Relaxed structures: amorphous In56Sn24W20 oxide

A learned potential made each cell by melting and quenching, and DFT then relaxed it at 0 K.

A cell of the glass, with its volume free (In20O67Sn8W7), relaxed in r2SCAN+rVV10:
102
Lattice="10.9587 0 0 0 10.9587 0 0 0 10.9587" pbc="T T T"
In 6.2 10.136 0.047
O 2.55 2.645 0.14
O 7.786 3.167 0.106
Sn 0.44 6.89 0.255
In 7.944 7.189 0.368
In 3.833 7.74 0.42
O 9.908 8.318 0.394
O 6.091 8.059 0.727
O 4.863 0.752 0.782
Sn 1.138 1.397 0.929
In 3.518 4.37 1.041
O 8.014 10.512 1.152
O 10.703 2.84 1.251
W 6.628 3.707 1.51
O 7.017 5.444 1.511
O 10.711 10.862 1.542
O 10.38 5.77 1.573
O 1.752 7.71 1.621
O 2.466 10.944 1.605
O 4.241 6.659 2.25
O 4.995 3.557 2.335
O 2.097 4.965 2.338
O 8.067 7.791 2.439
O 4.548 9.386 2.448
W 4.291 0.177 2.485
In 1.105 9.624 2.652
O 7.527 2.849 2.794
O 1.601 2.251 2.853
In 0.29 4.104 2.874
Sn 8.452 9.866 2.935
In 5.99 7.603 2.984
O 5.838 0.762 3.163
In 9.818 6.934 3.194
Sn 2.538 6.642 3.386
O 10.175 9.001 3.591
O 9.397 4.625 3.678
O 3.333 0.661 3.959
O 2.333 8.535 4.015
O 6.784 9.407 3.978
O 6.654 5.179 4.188
O 0.682 6.127 4.152
O 8.733 0.351 4.31
O 0.888 10.946 4.477
In 7.123 1.702 4.56
W 1.733 1.834 4.647
O 3.639 5.798 4.912
O 0.151 2.676 5.059
W 8.213 4.917 5.058
O 8.989 6.691 5.1
O 5.778 7.366 5.128
O 2.855 3.076 5.234
O 8.308 3.11 5.58
In 10.063 10.312 5.616
In 2.284 9.733 5.689
W 5.226 5.662 5.796
Sn 6.178 9.66 5.84
O 5.315 3.819 5.942
O 5.853 0.778 5.96
In 10.899 6.492 6.065
O 0.355 8.652 6.225
O 4.236 9.387 6.249
O 2.425 0.892 6.252
O 8.307 9.326 6.481
O 9.785 4.748 6.596
O 7.219 5.56 6.585
In 4.243 2.134 6.689
O 10.591 0.779 7.047
Sn 10.08 2.727 6.959
O 4.731 6.129 7.461
O 8.131 1.582 7.567
O 1.346 6.432 7.593
O 6.324 9.359 7.834
O 0.961 2.969 7.886
O 9.585 7.306 7.876
O 2.044 9.727 7.902
In 1.435 0.889 8.232
W 8.183 8.636 8.25
In 8.454 5.36 8.287
Sn 0.645 8.31 8.25
In 4.172 9.743 8.29
O 3.695 0.863 8.448
O 3.733 3.547 8.451
In 1.923 4.667 8.632
O 6.869 3.816 8.669
O 9.999 9.505 8.79
O 9.39 3.415 8.856
O 7.242 7.194 8.865
In 5.178 4.942 9.142
W 7.731 2.117 9.202
O 6.255 1.1 9.58
O 7.888 9.531 9.846
O 1.516 7.992 9.983
O 0.653 0.482 10.134
O 8.948 1.104 10.099
In 4.259 1.95 10.09
O 8.997 5.812 10.243
O 0.784 5.104 10.308
O 4.332 9.395 10.256
O 3.709 5.854 10.395
Sn 9.79 10.341 10.73
In 9.897 4.048 10.824
O 5.277 3.65 10.876

A cell of the glass, with its volume free (In20O67Sn8W7), relaxed in r2SCAN+rVV10:
102
Lattice="10.8994 0 0 0 10.8994 0 0 0 10.8994" pbc="T T T"
Sn 1.683 6.625 0.075
O 2.036 8.622 0.174
O 2.15 4.667 0.259
O 4.1 2.648 0.385
O 2.778 0.543 0.514
W 7.951 4.176 0.476
In 4.426 4.757 0.528
O 6.12 8.171 0.487
O 5.621 0.362 0.802
O 3.659 6.695 0.858
In 1.25 10.236 1.128
O 8.102 10.842 1.213
O 6.408 5.079 1.291
In 1.873 2.468 1.399
O 10.209 9.453 1.53
O 8.559 3.012 1.822
O 0.668 6.59 1.806
Sn 9.68 7.459 1.893
O 4.21 9.232 1.914
O 8.877 5.525 2.053
In 6.411 9.396 2.139
O 0.663 0.863 2.549
O 3.617 4.564 2.498
O 0.751 3.796 2.55
O 7.871 7.99 2.604
O 5.687 2.718 2.681
In 7.528 1.591 2.93
In 6.83 6.213 3.042
O 3.081 2.069 3.142
O 1.832 9.376 3.076
Sn 1.775 5.396 3.254
In 9.777 4.01 3.443
O 6.337 0.013 3.504
W 3.42 8.662 3.485
In 10.341 10.161 3.647
O 5.429 7.755 3.709
O 10.294 8.065 3.737
W 4.438 3.361 3.758
O 2.791 7.01 3.9
O 8.99 0.713 4.116
In 1.511 1.588 4.402
O 5.599 4.801 4.356
O 0.051 5.556 4.484
O 8.081 3.221 4.574
O 2.63 4.27 4.737
O 3.923 9.699 4.829
O 10.805 2.811 5.07
O 7.904 6.35 5.07
O 4.781 2.151 5.15
O 0.67 10.77 5.311
In 5.819 0.076 5.431
Sn 9.819 7.181 5.45
In 5.842 7.368 5.721
In 9.152 1.805 5.921
O 9.42 9.254 5.923
In 6.989 4.369 5.99
In 0.995 4.228 6.173
O 2.445 2.295 6.34
O 0.686 8.147 6.302
O 6.117 9.235 6.611
O 3.855 7.506 6.681
O 7.465 0.756 6.793
O 4.286 0.261 6.898
O 10.373 5.872 6.932
O 5.906 5.769 7.027
W 0.295 9.957 7.021
W 3.972 1.99 7.283
O 5.409 3.117 7.291
O 10.504 0.907 7.425
O 8.305 3.519 7.496
O 2.331 5.16 7.533
In 8.047 9.55 7.468
O 1.915 9.909 7.743
In 4.062 9.242 7.761
In 1.168 6.971 7.888
O 8.122 7.454 8
Sn 4.221 6.056 8.083
O 0.192 3.536 8.156
O 10.162 9.462 8.433
In 7.133 2.102 8.558
In 9.458 5.18 8.658
O 3.035 2 8.826
O 5.339 1.259 9.02
O 5.282 7.566 9.105
O 2.796 7.192 9.184
Sn 10.445 1.915 9.279
In 2.056 3.857 9.277
O 4.247 4.58 9.365
O 7.589 9.737 9.549
O 8.666 1.052 9.609
O 0.196 6.308 9.619
O 4.15 10.022 9.702
Sn 7.243 7.61 9.777
O 7.958 5.722 10.146
O 9.407 3.723 10.281
O 10.685 0.072 10.513
O 0.999 2.408 10.452
O 6.825 3.127 10.514
W 4.402 0.973 10.624
Sn 4.141 8.364 10.821
W 9.031 10.179 10.752
O 8.958 8.218 10.881

A cell of the glass, with its volume free (In18O63Sn9W6), relaxed in r2SCAN+rVV10:
96
Lattice="10.8047 0 0 0 10.8047 0 0 0 10.8047" pbc="T T T"
O 0.682 0.294 0.097
In 6.955 6.929 0.243
W 7.415 3.647 0.256
O 7.546 10.749 0.437
In 3.965 4.882 0.525
O 4.953 6.775 0.665
O 8.494 8.2 0.782
O 2.537 3.344 0.882
O 5.627 3.756 1.181
O 5.062 0.837 1.398
O 7.896 5.322 1.373
O 10.695 5.481 1.546
O 0.882 8.185 1.484
O 3.497 8.823 1.563
O 0.146 2.553 1.769
Sn 0.793 10.107 1.802
O 7.873 2.651 1.864
O 9.788 10.754 2.211
In 7.987 9.636 2.251
In 1.361 4.208 2.419
O 2.967 5.655 2.438
O 2.257 0.37 2.668
In 5.916 2.56 2.838
Sn 4.245 10.287 2.798
Sn 9.18 5.497 2.897
Sn 9.53 1.797 3.036
In 2.346 7.714 3.072
O 6.154 9.633 3.349
O 7.824 0.669 3.642
O 8.674 8.141 3.647
O 5.205 6.934 3.699
O 4.292 3.498 3.882
O 9.423 3.645 3.892
O 0.634 9.038 3.85
O 5.053 0.984 4.015
O 10.573 6.378 4.108
Sn 4.07 5.466 4.237
O 7.732 5.528 4.336
O 3.284 9.362 4.29
O 1.39 4.238 4.514
O 10.792 1.249 4.601
In 1.682 10.685 4.786
O 6.784 2.892 4.888
O 2.478 6.591 4.864
In 6.773 7.355 4.909
W 6.582 0.136 5.024
W 10.064 8.194 4.973
Sn 8.321 4.065 5.642
W 0.999 5.577 5.691
Sn 4.91 2.888 5.809
O 6.513 9.303 5.828
O 9.897 9.723 5.825
O 8.661 7.447 6.015
O 4.606 4.891 6.096
O 7.937 0.632 6.156
O 0.458 7.4 6.2
O 5.472 0.885 6.366
O 10.175 4.881 6.354
In 10.083 0.883 6.564
O 3.152 2.352 6.619
O 1.389 0.035 6.862
O 6.172 7.007 6.983
O 9.023 2.667 7.131
O 1.879 5.123 7.153
O 4.064 9.479 7.296
O 7.804 4.934 7.416
In 3.451 0.536 7.631
O 5.861 3.114 7.589
In 7.204 1.625 7.944
In 8.525 6.841 7.912
Sn 5.753 8.76 7.887
In 5.618 5.197 8.009
In 2.594 3.508 8.314
In 9.804 4.116 8.489
O 9.725 0.343 8.578
O 6.796 10.512 8.739
In 0.868 10.258 8.925
O 4.56 7.491 9.05
O 2.06 1.495 9.072
O 7.342 8.036 9.132
O 4.038 4.581 9.263
O 9.763 6.012 9.305
O 4.601 0.943 9.379
O 0.788 3.718 9.439
O 10.477 8.641 9.511
O 2.61 9.282 9.755
In 8.664 9.677 9.775
O 6.809 5.038 9.937
O 6.737 2.145 10.124
O 9.013 3.345 10.31
W 3.609 8.001 10.525
W 5.778 0.324 10.56
O 2.367 6.688 10.631
O 5.25 9.41 10.653
Sn 1.135 2.24 10.772
In 0.065 6.972 10.783

A cell of the glass, with its volume free (In20O67Sn8W7), relaxed in r2SCAN+rVV10:
102
Lattice="11.0149 0 0 0 11.0149 0 0 0 11.0149" pbc="T T T"
O 3.867 2.903 0.102
O 5.986 5.723 0.099
O 5.27 8.172 0.354
O 1.009 6.817 0.538
Sn 1.973 2.463 0.649
Sn 5.315 10.133 0.596
O 7.913 3.034 0.72
O 10.142 4.726 0.714
In 4.176 4.844 0.725
O 7.279 9.523 0.875
O 8.635 0.68 1.221
O 5.884 1.006 1.235
O 0.043 2.094 1.188
O 2.087 4.536 1.303
In 7.112 7.339 1.259
In 2.279 8.34 1.494
W 0.42 5.372 1.691
O 3.863 9.883 1.971
W 7.223 1.962 2.096
O 2.353 1.875 2.5
O 4.92 5.573 2.568
O 1.15 9.61 2.651
O 6.198 3.213 2.827
O 7.956 6.064 2.834
O 10.811 6.663 2.762
In 0.144 1.954 3.199
O 0.399 4.129 3.197
O 3.197 7.403 3.171
O 5.979 8.229 3.191
In 2.872 0.045 3.285
O 8.665 2.588 3.315
O 8.892 8.935 3.376
O 7.183 0.541 3.584
O 9.731 0.376 3.727
W 4.827 6.906 3.745
Sn 9.228 7.043 4.064
In 7.526 4.37 4.229
Sn 10.843 9.802 4.163
O 1.173 0.482 4.382
Sn 7.199 9.581 4.38
O 6.031 5.743 4.832
O 10.788 7.954 4.969
W 8.686 1.392 5.059
O 3.959 0.934 5.173
O 10.277 2.348 5.207
In 0.478 4.425 5.229
O 9.565 5.39 5.166
O 7.274 2.525 5.369
O 7.733 7.8 5.433
O 4.416 7.283 5.582
O 2.535 9.377 5.552
O 1.822 5.943 5.665
O 5.721 9.845 5.794
O 8.226 10.653 5.765
O 4.684 3.771 6.052
O 2.301 2.553 6.247
In 1.763 0.292 6.326
O 0.001 10.078 6.309
W 4.235 2.13 6.507
In 1.12 7.879 6.499
O 7.653 4.675 6.637
Sn 6.772 6.507 6.657
Sn 4.099 8.979 6.737
In 3.534 5.606 6.803
O 8.812 1.488 7.093
O 0.075 3.974 7.2
O 5.758 1.338 7.379
In 9.573 5.3 7.523
In 7.43 2.906 7.697
In 6.847 10.385 7.658
O 2.822 7.617 7.797
O 5.32 5.952 7.89
O 3.175 10.513 7.866
In 10.143 0.051 7.958
O 0.995 1.101 8.129
O 8.194 6.799 8.067
O 5.574 8.68 8.127
Sn 1.59 3.06 8.17
O 3.576 2.235 8.301
O 11.002 6.915 8.326
O 2.496 4.834 8.405
O 8.612 9.725 8.642
O 0.665 9.685 8.934
O 9.001 3.936 9.109
O 6.335 3.325 9.367
In 9.412 7.895 9.4
In 1.738 6.503 9.476
W 2.218 10.395 9.524
In 5.078 7.156 9.593
O 6.837 0.085 9.841
O 9.479 0.925 9.801
In 5.106 1.778 9.825
O 0.953 3.254 10.043
O 4.212 10.95 10.165
In 7.613 4.757 10.42
O 2.584 8.917 10.484
In 9.943 2.769 10.634
O 3.441 6.371 10.564
O 1.772 0.618 10.715
O 8.45 6.715 10.816
W 8.482 10.643 10.8
O 9.723 9.353 10.941
